Relaxed surfaces of Ti4GaC2 (P63/mmc)

Miller indices refer to the conventional cell with roughly a = 3.1 Å, c = 23.0 Å. A slab's termination, or an adsorbate's site, needn't be the most stable one. Unless it was free, the lattice is the bulk crystal's, which may come from another functional.

A (0001) slab (4 C, 2 Ga and 8 Ti atoms), relaxed in r2SCAN:
14
Lattice="3.0725 0 0 -1.5363 2.6609 0 0 0 35.1576" pbc="T T F"
Ti 0 1.774 7.366
C 1.536 0.887 8.475
Ti 0 0 9.641
Ga 0 1.774 11.83
Ti 0 0 14.033
C 1.536 0.887 15.161
Ti 0 1.774 16.312
Ti 1.536 0.887 18.845
C 0 1.774 19.997
Ti 0 0 21.124
Ga 1.536 0.887 23.328
Ti 0 0 25.516
C 0 1.774 26.682
Ti 1.536 0.887 27.791

A (0001) slab with C2Ti4 beyond the crystal's formula (6 C, 2 Ga and 12 Ti atoms), relaxed in r2SCAN:
20
Lattice="3.0725 0 0 -1.5363 2.6609 0 0 0 44.7863" pbc="T T F"
Ti 0 0 7.371
C 0 1.774 8.455
Ti 1.536 0.887 9.635
Ti 0 1.774 12.16
C 1.536 0.887 13.309
Ti 0 0 14.441
Ga 0 1.774 16.643
Ti 0 0 18.847
C 1.536 0.887 19.976
Ti 0 1.774 21.125
Ti 1.536 0.887 23.661
C 0 1.774 24.81
Ti 0 0 25.94
Ga 1.536 0.887 28.144
Ti 0 0 30.346
C 0 1.774 31.477
Ti 1.536 0.887 32.627
Ti 0 1.774 35.151
C 1.536 0.887 36.332
Ti 0 0 37.416
